Relaxed point defects in IrS2 (Pnma)

Each is one defect in a periodic cell, named by the atoms that it adds and removes. Nearby atoms may have rearranged, and its site needn't be the most stable one. Unless it was free, the lattice is the bulk crystal's, which may come from another functional.

One interstitial Ir atom (Ir33S64, charge +2, atomic moments summing to 0.8 μB), loosely relaxed in r2SCAN:
97
Lattice="0 7.1602 -5.6556 0 -7.1602 -5.6556 -19.9442 0 0" pbc="T T T"
S -15.252 -0.901 -10.315
S -19.77 -0.898 -10.046
S -9.82 -0.885 -9.634
S -5.229 -0.894 -9.485
Ir -8.416 -2.713 -8.912
S -12.845 -2.668 -8.836
Ir -3.892 -2.681 -8.81
S -12.854 0.892 -8.806
Ir -3.895 0.903 -8.812
S -17.494 -2.694 -8.747
S -17.497 0.887 -8.747
Ir -8.379 0.894 -8.741
Ir -16.049 -0.906 -8.156
S -2.446 -0.889 -8.218
Ir -16.048 2.675 -8.156
S -2.446 2.69 -8.218
S -7.093 -0.944 -8.089
S -7.091 2.735 -8.09
Ir -11.552 -0.893 -8.03
Ir -11.549 2.681 -8.027
S -14.704 -2.694 -7.479
S -14.714 0.885 -7.482
S -14.705 4.463 -7.48
S -10.159 -2.717 -7.233
S -10.16 4.501 -7.229
S -10.18 0.892 -7.141
S -0.167 -2.686 -6.921
S -0.168 0.897 -6.918
S -0.167 4.478 -6.921
S -4.684 -2.687 -6.653
S -4.683 4.493 -6.652
S -4.675 0.903 -6.649
Ir -1.534 -4.475 -6.067
Ir -1.535 -0.897 -6.069
Ir -1.535 2.688 -6.069
Ir -1.533 6.267 -6.068
S -17.133 -4.481 -6.019
Ir -6.065 -4.466 -5.982
S -17.136 -0.901 -6.019
Ir -6.027 -0.896 -5.982
S -17.136 2.683 -6.018
Ir -6.027 2.703 -5.983
S -17.133 6.264 -6.019
Ir -6.062 6.273 -5.983
S -12.443 -4.486 -5.943
S -12.463 -0.901 -5.899
S -12.463 2.675 -5.898
S -12.443 6.257 -5.941
Ir -9.664 -6.252 -5.378
S -7.498 -2.671 -5.398
S -7.465 0.901 -5.425
S -7.498 4.474 -5.399
Ir -13.884 -6.276 -5.33
S -7.408 -6.259 -5.274
S -2.799 -6.264 -5.288
Ir -13.898 -2.702 -5.327
S -2.796 -2.689 -5.285
Ir -13.914 0.885 -5.332
S -2.799 0.896 -5.289
Ir -13.899 4.473 -5.327
S -2.796 4.482 -5.285
Ir -18.404 -6.268 -5.241
Ir -18.404 -2.691 -5.241
Ir -18.405 0.891 -5.241
Ir -18.404 4.473 -5.241
S -15.252 -4.49 -4.66
S -15.261 -0.912 -4.659
S -15.261 2.681 -4.659
S -19.77 -4.481 -4.39
S -19.77 -0.9 -4.391
S -19.771 2.682 -4.391
S -9.807 -0.917 -4.153
S -9.808 2.713 -4.155
S -9.819 -4.464 -3.977
S -5.231 -4.459 -3.827
S -5.23 -0.884 -3.833
S -5.23 2.691 -3.833
Ir -8.416 -2.653 -3.254
Ir -8.42 0.897 -3.318
S -12.846 -2.707 -3.179
Ir -3.893 -2.674 -3.155
S -12.86 0.893 -3.209
Ir -3.894 0.903 -3.155
S -17.494 -2.693 -3.091
S -17.493 0.887 -3.091
S -2.443 -0.889 -2.563
S -2.443 2.689 -2.563
Ir -16.046 -0.906 -2.5
Ir -11.548 -0.913 -2.463
S -7.133 -0.881 -2.493
Ir -16.046 2.675 -2.499
Ir -11.548 2.699 -2.466
S -7.135 2.677 -2.493
S -14.7 0.884 -1.827
S -10.196 0.891 -1.812
S -0.166 0.897 -1.266
S -4.687 0.903 -1.002

One interstitial Ir atom (Ir33S64, charge -2, atomic moments summing to 0.8 μB), loosely relaxed in r2SCAN:
97
Lattice="0 7.1602 -5.6556 0 -7.1602 -5.6556 -19.9442 0 0" pbc="T T T"
S -15.182 -0.899 -10.329
S -9.794 -0.862 -9.777
S -5.268 -0.835 -9.53
Ir -0.625 0.119 -9.328
S -12.768 -2.682 -8.868
Ir -8.439 -2.655 -8.909
S -12.768 0.901 -8.87
Ir -8.435 0.928 -8.914
S -17.425 -2.717 -8.809
Ir -3.91 -2.645 -8.846
S -17.445 0.888 -8.764
Ir -3.993 0.964 -8.774
Ir -15.979 -0.914 -8.176
Ir -15.982 2.675 -8.178
S -2.537 2.752 -8.211
Ir -11.496 -0.885 -8.096
S -7.165 -0.867 -8.143
S -2.563 -0.804 -8.142
Ir -11.502 2.697 -8.095
S -7.17 2.731 -8.139
S -14.657 -2.703 -7.498
S -14.65 0.878 -7.503
S -14.69 4.493 -7.472
S -10.14 -2.673 -7.232
S -10.137 0.907 -7.238
S -10.143 4.487 -7.228
S -0.225 0.867 -7.054
S -0.191 4.436 -6.993
S -0.144 -2.639 -6.923
S -4.743 -2.637 -6.682
S -4.78 0.947 -6.654
S -4.75 4.531 -6.672
S -17.096 -4.489 -6.054
Ir -1.53 -4.389 -6.074
S -17.051 -0.922 -6.075
Ir -1.548 -0.877 -6.065
S -17.044 2.66 -6.084
Ir -1.572 2.668 -6.125
S -17.421 6.287 -6.123
Ir -6.104 -4.42 -6.018
Ir -6.094 -0.847 -5.996
S -12.403 2.673 -5.951
Ir -6.092 2.737 -5.991
Ir -6.102 6.316 -6.012
Ir -1.538 6.261 -6.043
S -12.402 -4.468 -5.948
S -12.401 -0.9 -5.947
S -12.412 6.263 -5.94
S -7.52 -6.217 -5.413
S -7.536 -2.63 -5.399
S -7.531 0.941 -5.398
S -7.535 4.518 -5.4
Ir -13.831 -6.261 -5.342
Ir -18.353 -2.658 -5.275
Ir -13.839 -2.688 -5.345
S -2.817 -2.649 -5.289
Ir -18.338 0.841 -5.343
Ir -13.837 0.883 -5.347
S -2.838 0.923 -5.29
Ir -18.417 4.326 -5.299
Ir -13.833 4.463 -5.343
S -2.854 4.467 -5.32
Ir -18.483 -6.124 -5.17
S -2.433 -6.199 -4.954
S -15.187 -4.477 -4.685
S -15.184 -0.904 -4.661
S -15.176 2.667 -4.686
S -19.758 2.504 -4.483
S -19.78 -4.351 -4.379
S -19.73 -0.881 -4.439
S -0.198 5.263 -4.174
S -9.794 -4.441 -4.117
S -9.799 -0.859 -4.115
S -9.798 2.716 -4.118
S -5.272 -4.42 -3.873
S -5.28 -0.834 -3.848
S -5.265 2.729 -3.846
Ir -8.44 -2.647 -3.251
Ir -8.439 0.93 -3.253
S -12.775 -2.671 -3.206
Ir -3.932 -2.621 -3.164
S -17.473 0.891 -3.167
S -12.775 0.9 -3.205
Ir -3.939 0.948 -3.183
S -17.444 -2.703 -3.13
S -2.465 -0.833 -2.556
S -2.477 2.712 -2.56
Ir -16.043 -0.898 -2.533
S -7.165 -0.855 -2.478
Ir -15.999 2.667 -2.535
S -7.171 2.725 -2.474
Ir -11.497 -0.882 -2.434
Ir -11.499 2.696 -2.438
S -14.695 0.872 -1.817
S -10.14 0.909 -1.572
S -0.17 0.919 -1.209
S -4.713 0.952 -1.007

One interstitial S atom (Ir32S65, charge +2), loosely relaxed in r2SCAN:
97
Lattice="0 7.1602 -5.6556 0 -7.1602 -5.6556 -19.9442 0 0" pbc="T T T"
S -15.271 -0.879 -10.288
S -19.78 -0.904 -10.062
S -9.782 -0.86 -9.681
S -5.177 -0.921 -9.577
Ir -8.411 -2.714 -8.952
Ir -3.86 -2.701 -8.866
Ir -8.22 0.849 -8.931
Ir -3.87 0.887 -8.868
S -12.81 -2.684 -8.818
S -12.86 0.895 -8.806
S -17.497 -2.693 -8.734
S -17.505 0.889 -8.733
S -6.936 -1.006 -8.27
S -2.422 -0.906 -8.259
S -2.428 2.675 -8.26
S -7.029 2.706 -8.227
Ir -16.057 -0.901 -8.132
Ir -16.058 2.675 -8.133
Ir -11.568 -0.917 -7.993
Ir -11.543 2.712 -7.994
S -14.714 -2.694 -7.452
S -14.719 0.889 -7.452
S -14.716 4.469 -7.453
S -10.133 -2.716 -7.23
S -10.13 4.48 -7.212
S -0.146 -2.696 -6.935
S -8.906 0.265 -6.884
S -0.145 0.886 -6.933
S -0.146 4.468 -6.937
S -4.661 -2.709 -6.699
S -4.648 0.887 -6.712
S -10.756 0.978 -6.704
S -4.681 4.471 -6.705
Ir -1.526 -4.487 -6.101
Ir -1.522 -0.906 -6.101
Ir -6.047 2.683 -6.064
Ir -1.524 2.675 -6.103
Ir -1.529 6.254 -6.104
S -17.128 -4.485 -5.996
Ir -6.044 -4.482 -6.045
S -17.133 -0.902 -5.997
Ir -6.004 -0.918 -6.045
S -17.133 2.682 -5.999
S -17.128 6.266 -5.997
Ir -6.053 6.257 -6.049
S -12.437 -4.483 -5.895
S -12.52 -0.964 -5.857
S -12.532 2.752 -5.853
S -12.441 6.269 -5.892
S -7.517 -6.263 -5.505
S -7.51 4.465 -5.461
S -7.492 -2.696 -5.443
S -7.391 0.891 -5.386
Ir -13.894 -6.27 -5.306
S -2.792 -6.277 -5.339
Ir -13.928 -2.717 -5.305
S -2.78 -2.694 -5.326
Ir -13.922 0.888 -5.294
S -2.789 0.885 -5.33
Ir -13.929 4.504 -5.3
S -2.777 4.457 -5.329
Ir -18.409 -6.272 -5.234
Ir -18.404 -2.692 -5.232
Ir -18.402 0.89 -5.231
Ir -18.402 4.47 -5.233
S -15.27 -4.501 -4.634
S -15.267 -0.913 -4.634
S -15.268 2.691 -4.634
S -19.779 -4.482 -4.403
S -19.778 -0.902 -4.404
S -19.778 2.679 -4.405
S -9.836 -0.935 -4.079
S -9.832 2.693 -4.106
S -9.77 -4.575 -3.978
S -5.205 -4.475 -3.9
S -5.228 -0.909 -3.874
S -5.233 2.683 -3.881
Ir -8.417 -2.704 -3.275
Ir -8.465 0.876 -3.322
S -12.817 -2.685 -3.17
Ir -3.876 -2.693 -3.207
S -12.831 0.887 -3.161
Ir -3.893 0.887 -3.201
S -17.497 -2.688 -3.078
S -17.493 0.89 -3.076
S -2.439 -0.899 -2.599
S -2.433 2.662 -2.597
Ir -16.047 -0.902 -2.48
S -7.131 -0.922 -2.533
Ir -16.046 2.677 -2.481
S -7.122 2.679 -2.535
Ir -11.524 -0.902 -2.395
Ir -11.527 2.676 -2.406
S -14.694 0.888 -1.803
S -10.128 0.89 -1.599
S -0.148 0.885 -1.279
S -4.69 0.888 -1.052

One interstitial S atom (Ir32S65, charge -2), loosely relaxed in r2SCAN:
97
Lattice="0 7.1602 -5.6556 0 -7.1602 -5.6556 -19.9442 0 0" pbc="T T T"
S -15.207 -0.908 -10.348
S -19.705 -0.95 -10.097
S -9.805 -0.894 -9.777
S -5.292 -0.89 -9.51
S -1.01 0.898 -9.066
S -12.777 -2.687 -8.877
Ir -8.449 -2.688 -8.917
S -12.778 0.894 -8.88
Ir -8.442 0.896 -8.926
S -17.443 -2.686 -8.81
Ir -3.975 -2.703 -8.793
S -17.454 0.889 -8.798
Ir -4.014 0.902 -8.77
Ir -15.998 -0.889 -8.193
S -2.556 -0.919 -8.173
Ir -15.999 2.663 -8.193
S -2.549 2.716 -8.176
Ir -11.509 -0.898 -8.1
S -7.172 -0.903 -8.148
Ir -11.508 2.685 -8.099
S -7.171 2.693 -8.147
S -14.664 -2.684 -7.509
S -14.648 0.887 -7.504
S -14.664 4.457 -7.51
S -10.149 -2.687 -7.234
S -10.145 0.892 -7.246
S -10.148 4.471 -7.235
S -0.164 -2.646 -6.954
S -0.162 4.437 -6.958
S -0.154 0.897 -6.829
S -4.754 -2.681 -6.662
S -4.785 0.902 -6.652
S -4.754 4.484 -6.665
S -17.115 -4.46 -6.079
Ir -1.5 -4.427 -6.091
S -17.073 -0.869 -6.068
Ir -1.547 -0.893 -6.058
S -17.072 2.655 -6.066
Ir -1.548 2.684 -6.06
S -17.116 6.245 -6.079
Ir -1.499 6.219 -6.097
Ir -6.111 -4.465 -6.004
Ir -6.112 -0.884 -5.991
Ir -6.113 2.685 -5.991
Ir -6.114 6.268 -6.006
S -12.423 -4.481 -5.946
S -12.404 -0.909 -5.949
S -12.405 2.688 -5.948
S -12.422 6.26 -5.946
Ir -13.864 -6.273 -5.359
S -7.534 -6.261 -5.422
Ir -13.858 -2.691 -5.359
S -7.55 -2.672 -5.409
S -7.556 0.899 -5.409
Ir -13.858 4.467 -5.359
S -7.551 4.471 -5.409
Ir -18.347 -6.267 -5.298
Ir -18.347 -2.665 -5.326
S -2.818 -2.684 -5.279
Ir -13.823 0.887 -5.343
S -2.845 0.899 -5.276
Ir -18.347 4.446 -5.327
S -2.82 4.476 -5.285
Ir -18.345 0.892 -5.248
S -2.492 -6.266 -4.99
S -15.208 -4.48 -4.693
S -15.182 -0.888 -4.681
S -15.181 2.663 -4.68
S -19.703 -4.421 -4.434
S -19.735 -0.909 -4.405
S -19.734 2.692 -4.406
S -9.804 -4.473 -4.122
S -9.81 -0.891 -4.112
S -9.811 2.683 -4.113
S -5.289 -4.466 -3.855
S -5.302 -0.869 -3.852
S -5.304 2.676 -3.851
Ir -8.447 -2.682 -3.262
Ir -8.452 0.896 -3.257
S -17.443 -2.696 -3.156
S -12.778 -2.688 -3.221
S -12.768 0.893 -3.217
Ir -3.96 0.903 -3.181
Ir -3.973 -2.655 -3.143
S -17.437 0.889 -3.112
Ir -16.001 -0.908 -2.528
S -7.169 -0.891 -2.481
S -2.512 -0.875 -2.543
Ir -16 2.68 -2.527
S -7.168 2.682 -2.481
S -2.51 2.675 -2.543
Ir -11.513 -0.897 -2.435
Ir -11.511 2.683 -2.434
S -14.666 0.886 -1.85
S -10.149 0.892 -1.573
S -0.15 0.9 -1.297
S -4.719 0.901 -0.995

One interstitial S atom (Ir32S65, charge +1, atomic moments summing to 0.8 μB), loosely relaxed in r2SCAN:
97
Lattice="0 7.1602 -5.6556 0 -7.1602 -5.6556 -19.9442 0 0" pbc="T T T"
S -15.277 -0.89 -10.305
S -19.774 -0.906 -10.056
S -9.781 -0.855 -9.702
S -5.188 -0.915 -9.545
S -12.812 -2.715 -8.865
Ir -8.418 -2.707 -8.931
Ir -8.233 0.855 -8.933
Ir -3.852 -2.692 -8.849
S -12.886 0.885 -8.843
Ir -3.864 0.891 -8.848
S -17.5 -2.697 -8.749
S -17.508 0.884 -8.747
S -6.958 -0.979 -8.233
S -2.417 -0.898 -8.246
S -7.029 2.692 -8.189
S -2.424 2.676 -8.247
Ir -16.063 -0.907 -8.148
Ir -11.627 -0.931 -8.06
Ir -16.069 2.673 -8.146
Ir -11.571 2.703 -8.04
S -14.726 -2.708 -7.474
S -14.735 0.888 -7.468
S -14.726 4.469 -7.475
S -10.167 -2.7 -7.241
S -10.151 4.458 -7.215
S -0.151 -2.696 -6.939
S -8.948 0.347 -6.867
S -0.15 0.888 -6.939
S -0.152 4.471 -6.94
S -10.811 0.92 -6.81
S -4.659 -2.702 -6.689
S -4.635 0.894 -6.69
S -4.672 4.486 -6.696
Ir -1.52 -4.486 -6.09
Ir -1.515 -0.904 -6.091
Ir -1.517 2.678 -6.092
Ir -1.521 6.259 -6.093
S -17.135 -4.489 -6.01
Ir -6.038 -4.475 -6.031
S -17.138 -0.904 -6.012
Ir -5.97 -0.917 -6.01
S -17.141 2.679 -6.011
Ir -5.987 2.708 -6.018
S -17.137 6.263 -6.012
Ir -6.044 6.266 -6.03
S -12.451 -4.492 -5.918
S -12.534 -0.977 -5.902
S -12.538 2.747 -5.89
S -12.459 6.259 -5.913
S -7.508 -6.256 -5.49
S -7.476 -2.684 -5.413
S -7.486 4.465 -5.428
Ir -13.911 -6.276 -5.326
S -2.79 -6.274 -5.326
Ir -13.937 -2.722 -5.326
S -2.774 -2.693 -5.316
Ir -13.926 0.88 -5.313
S -7.264 0.914 -5.251
S -2.778 0.887 -5.32
Ir -13.944 4.488 -5.324
S -2.775 4.465 -5.32
Ir -18.414 -6.274 -5.245
Ir -18.406 -2.694 -5.246
Ir -18.407 0.887 -5.246
Ir -18.407 4.468 -5.246
S -15.268 -0.918 -4.65
S -15.278 -4.504 -4.649
S -15.271 2.681 -4.648
S -19.773 -4.483 -4.4
S -19.771 -0.905 -4.401
S -19.772 2.677 -4.401
S -9.805 -0.923 -4.062
S -9.804 2.675 -4.097
S -9.766 -4.568 -3.995
S -5.202 -4.47 -3.88
S -5.198 -0.905 -3.857
S -5.198 2.692 -3.859
S -12.816 -2.68 -3.199
Ir -8.41 -2.709 -3.246
Ir -3.861 -2.687 -3.191
S -12.822 0.878 -3.184
Ir -8.426 0.88 -3.247
Ir -3.874 0.891 -3.185
S -17.501 -2.692 -3.094
S -17.499 0.884 -3.094
S -2.427 -0.897 -2.586
S -2.426 2.672 -2.583
Ir -16.056 -0.907 -2.499
S -7.139 -0.925 -2.488
Ir -16.058 2.669 -2.496
S -7.138 2.697 -2.49
Ir -11.524 -0.906 -2.407
Ir -11.531 2.664 -2.424
S -14.702 0.881 -1.825
S -10.145 0.884 -1.579
S -0.154 0.887 -1.284
S -4.688 0.895 -1.041

One interstitial S atom (Ir32S65, charge -1, atomic moments summing to 0.8 μB), loosely relaxed in r2SCAN:
97
Lattice="0 7.1602 -5.6556 0 -7.1602 -5.6556 -19.9442 0 0" pbc="T T T"
S -15.208 -0.906 -10.339
S -19.7 -0.92 -10.118
S -9.806 -0.895 -9.772
S -5.297 -0.896 -9.514
S -1.04 0.896 -9.071
S -12.777 -2.685 -8.871
Ir -8.446 -2.689 -8.917
S -12.78 0.894 -8.873
Ir -8.441 0.895 -8.923
S -17.447 -2.69 -8.796
Ir -3.957 -2.703 -8.814
S -17.455 0.891 -8.796
Ir -4.026 0.898 -8.772
Ir -16.006 -0.892 -8.186
S -2.565 -0.899 -8.174
Ir -16.008 2.671 -8.185
S -2.561 2.687 -8.175
Ir -11.511 -0.897 -8.094
S -7.173 -0.905 -8.147
Ir -11.51 2.684 -8.094
S -7.171 2.694 -8.147
S -14.661 -2.683 -7.506
S -14.656 0.889 -7.504
S -14.661 4.46 -7.506
S -10.149 -2.687 -7.235
S -10.145 0.892 -7.242
S -10.148 4.472 -7.235
S -0.155 -2.639 -6.962
S -0.153 4.431 -6.963
S -0.144 0.898 -6.822
S -4.75 -2.687 -6.673
S -4.786 0.9 -6.651
S -4.75 4.487 -6.675
S -17.098 -4.455 -6.065
Ir -1.493 -4.429 -6.109
S -17.076 -0.869 -6.055
Ir -1.541 -0.893 -6.066
S -17.076 2.658 -6.052
Ir -1.542 2.682 -6.069
S -17.1 6.244 -6.065
Ir -1.492 6.222 -6.113
Ir -6.108 -4.468 -6.008
Ir -6.105 -0.889 -5.993
Ir -6.105 2.688 -5.994
Ir -6.11 6.267 -6.009
S -12.423 -4.48 -5.941
S -12.41 -0.903 -5.944
S -12.41 2.686 -5.943
S -12.423 6.262 -5.941
Ir -13.867 -6.272 -5.352
S -7.533 -6.263 -5.421
Ir -13.86 -2.689 -5.352
S -7.547 -2.676 -5.411
S -7.549 0.898 -5.409
Ir -13.861 4.468 -5.352
S -7.548 4.471 -5.411
Ir -18.341 -6.265 -5.306
Ir -18.351 -2.653 -5.305
S -2.812 -2.689 -5.293
Ir -13.84 0.889 -5.345
S -2.847 0.896 -5.284
Ir -18.353 4.44 -5.302
S -2.818 4.48 -5.3
Ir -18.352 0.893 -5.232
S -2.533 -6.265 -5.03
S -15.208 -4.477 -4.683
S -15.19 -0.892 -4.674
S -15.19 2.67 -4.674
S -19.695 -4.444 -4.459
S -19.743 -0.905 -4.401
S -19.745 2.69 -4.401
S -9.805 -4.474 -4.116
S -9.81 -0.891 -4.11
S -9.81 2.683 -4.11
S -5.294 -4.466 -3.86
S -5.297 -0.876 -3.85
S -5.3 2.676 -3.851
Ir -8.445 -2.682 -3.262
Ir -8.446 0.895 -3.26
S -12.778 -2.688 -3.216
Ir -3.951 -2.66 -3.163
S -12.773 0.894 -3.214
Ir -3.951 0.9 -3.183
S -17.447 -2.687 -3.142
S -17.44 0.891 -3.098
S -2.5 -0.877 -2.559
S -2.5 2.672 -2.559
Ir -16.001 -0.906 -2.522
S -7.168 -0.894 -2.48
Ir -16.001 2.682 -2.522
S -7.168 2.682 -2.481
Ir -11.514 -0.896 -2.432
Ir -11.513 2.683 -2.431
S -14.662 0.888 -1.847
S -10.148 0.892 -1.575
S -0.143 0.899 -1.315
S -4.716 0.9 -1.001

Ir in place of one S atom (Ir33S63, charge +1), relaxed in r2SCAN:
96
Lattice="0 7.1602 -5.6556 0 -7.1602 -5.6556 -19.9442 0 0" pbc="T T T"
S -15.256 -0.899 -10.307
S -19.791 -0.907 -10.063
S -9.821 -0.9 -9.713
S -5.257 -0.885 -9.515
Ir -8.417 -2.699 -8.919
Ir -8.427 0.89 -8.908
S -12.792 -2.689 -8.781
Ir -3.906 -2.675 -8.842
Ir -12.865 0.902 -8.756
Ir -3.904 0.905 -8.844
S -17.504 -2.702 -8.742
S -17.493 0.881 -8.738
S -2.458 -0.888 -8.251
S -7.14 -0.898 -8.152
S -7.139 2.694 -8.15
S -2.46 2.692 -8.248
Ir -16.064 -0.913 -8.138
Ir -16.061 2.67 -8.136
Ir -11.438 2.751 -7.957
Ir -11.448 -0.959 -7.939
S -14.635 0.877 -7.503
S -14.693 -2.696 -7.449
S -14.693 4.454 -7.448
S -10.055 -2.768 -7.196
S -10.112 0.885 -7.209
S -10.059 4.557 -7.172
S -0.152 -2.681 -6.924
S -0.159 0.899 -6.935
S -0.157 4.479 -6.926
S -4.708 -2.677 -6.685
S -4.711 0.902 -6.689
S -4.708 4.483 -6.687
Ir -1.537 -4.478 -6.1
Ir -1.537 -0.892 -6.104
Ir -1.54 2.681 -6.1
Ir -1.538 6.266 -6.101
S -17.13 -4.476 -6.006
Ir -6.063 -4.467 -6.011
S -17.12 -0.897 -6.01
Ir -6.067 -0.886 -6.013
S -17.119 2.674 -6.01
Ir -6.066 2.691 -6.012
S -17.129 6.253 -6.006
Ir -6.066 6.275 -6.013
S -12.456 -4.526 -5.88
S -12.423 -0.932 -5.856
S -12.466 6.291 -5.885
S -12.412 2.705 -5.849
Ir -13.97 -6.282 -5.392
S -7.514 -6.258 -5.408
S -7.509 -2.679 -5.409
S -7.513 0.903 -5.416
S -7.501 4.481 -5.408
S -2.821 -6.264 -5.326
Ir -13.872 -2.71 -5.287
S -2.824 -2.683 -5.328
Ir -13.857 0.887 -5.291
S -2.821 0.895 -5.327
Ir -13.881 4.472 -5.289
S -2.824 4.475 -5.327
Ir -18.413 -6.269 -5.233
Ir -18.413 -2.684 -5.23
Ir -18.408 0.89 -5.237
Ir -18.415 4.465 -5.231
S -15.253 -4.499 -4.647
S -15.227 -0.908 -4.644
S -15.229 2.672 -4.644
S -19.791 -4.484 -4.405
S -19.792 -0.898 -4.406
S -19.79 2.671 -4.409
S -9.826 -0.885 -4.077
S -9.821 2.682 -4.082
S -9.821 -4.455 -4.044
S -5.258 -4.466 -3.859
S -5.255 -0.884 -3.861
S -5.255 2.691 -3.859
Ir -8.419 -2.667 -3.256
Ir -8.431 0.897 -3.269
Ir -3.905 -2.676 -3.188
S -12.809 0.893 -3.155
Ir -3.901 0.905 -3.188
S -17.501 -2.696 -3.086
S -12.786 -2.69 -3.129
S -17.491 0.881 -3.096
S -2.459 -0.889 -2.592
S -2.456 2.695 -2.593
Ir -16.051 -0.916 -2.504
S -7.134 -0.884 -2.498
Ir -16.053 2.67 -2.502
S -7.132 2.676 -2.499
Ir -11.506 -0.883 -2.371
Ir -11.497 2.671 -2.364
S -14.713 0.879 -1.864
S -10.116 0.89 -1.555
S -0.159 0.9 -1.277
S -4.706 0.902 -1.031

Ir in place of one S atom (Ir33S63, charge -1), relaxed in r2SCAN:
96
Lattice="0 7.1602 -5.6556 0 -7.1602 -5.6556 -19.9442 0 0" pbc="T T T"
S -15.252 -0.894 -10.324
S -19.774 -0.902 -10.061
S -9.806 -0.904 -9.706
S -5.258 -0.889 -9.491
Ir -8.412 -2.701 -8.888
Ir -8.426 0.893 -8.881
S -17.503 -2.697 -8.759
S -12.777 -2.69 -8.814
Ir -3.907 -2.681 -8.822
S -17.485 0.888 -8.757
Ir -12.878 0.894 -8.778
Ir -3.907 0.899 -8.822
Ir -16.057 -0.908 -8.16
S -2.462 -0.893 -8.229
Ir -16.058 2.681 -8.16
S -2.462 2.686 -8.229
S -7.151 -0.901 -8.116
S -7.151 2.689 -8.115
Ir -11.458 -0.967 -7.98
Ir -11.458 2.752 -7.98
S -14.691 -2.693 -7.476
S -14.646 0.887 -7.531
S -14.691 4.464 -7.477
S -10.076 -2.777 -7.174
S -10.139 0.891 -7.192
S -10.077 4.559 -7.171
S -0.176 -2.684 -6.936
S -0.174 0.895 -6.936
S -0.176 4.473 -6.936
S -4.71 -2.682 -6.668
S -4.709 0.899 -6.669
S -4.709 4.482 -6.668
Ir -1.542 -4.475 -6.08
Ir -1.543 -0.896 -6.081
Ir -1.544 2.684 -6.081
Ir -1.542 6.264 -6.081
S -17.129 -4.471 -6.029
Ir -6.058 -4.472 -5.989
S -17.119 -0.899 -6.033
Ir -6.054 -0.891 -5.988
S -17.12 2.682 -6.032
Ir -6.052 2.69 -5.988
S -17.129 6.254 -6.028
Ir -6.059 6.271 -5.989
S -12.463 -4.518 -5.902
S -12.425 -0.924 -5.875
S -12.426 2.704 -5.876
S -12.467 6.297 -5.905
Ir -13.977 -6.273 -5.415
S -7.51 -6.263 -5.381
S -7.499 -2.682 -5.385
S -7.5 0.897 -5.39
S -7.496 4.476 -5.385
Ir -18.41 -6.269 -5.251
S -2.818 -6.266 -5.303
Ir -18.41 -2.684 -5.255
Ir -13.887 -2.703 -5.316
S -2.818 -2.686 -5.303
Ir -18.405 0.891 -5.257
Ir -13.87 0.888 -5.321
S -2.817 0.893 -5.302
Ir -18.41 4.467 -5.255
Ir -13.888 4.479 -5.317
S -2.818 4.475 -5.303
S -15.252 -4.492 -4.668
S -15.231 -0.905 -4.668
S -15.23 2.678 -4.667
S -19.775 -4.477 -4.405
S -19.775 -0.895 -4.406
S -19.774 2.676 -4.406
S -9.805 -4.467 -4.051
S -9.798 -0.892 -4.082
S -9.798 2.679 -4.082
S -5.258 -4.471 -3.835
S -5.251 -0.888 -3.837
S -5.251 2.688 -3.837
S -12.778 -2.685 -3.157
Ir -8.413 -2.672 -3.232
Ir -3.906 -2.681 -3.167
S -12.812 0.89 -3.186
Ir -8.419 0.892 -3.239
Ir -3.902 0.9 -3.167
S -17.504 -2.687 -3.103
S -17.487 0.888 -3.116
S -2.459 -0.894 -2.573
S -2.459 2.689 -2.573
Ir -16.047 -0.906 -2.529
S -7.141 -0.89 -2.466
Ir -16.047 2.678 -2.53
S -7.141 2.676 -2.466
Ir -11.502 -0.889 -2.39
Ir -11.501 2.672 -2.391
S -14.708 0.885 -1.893
S -10.131 0.891 -1.557
S -0.173 0.895 -1.277
S -4.709 0.9 -1.011
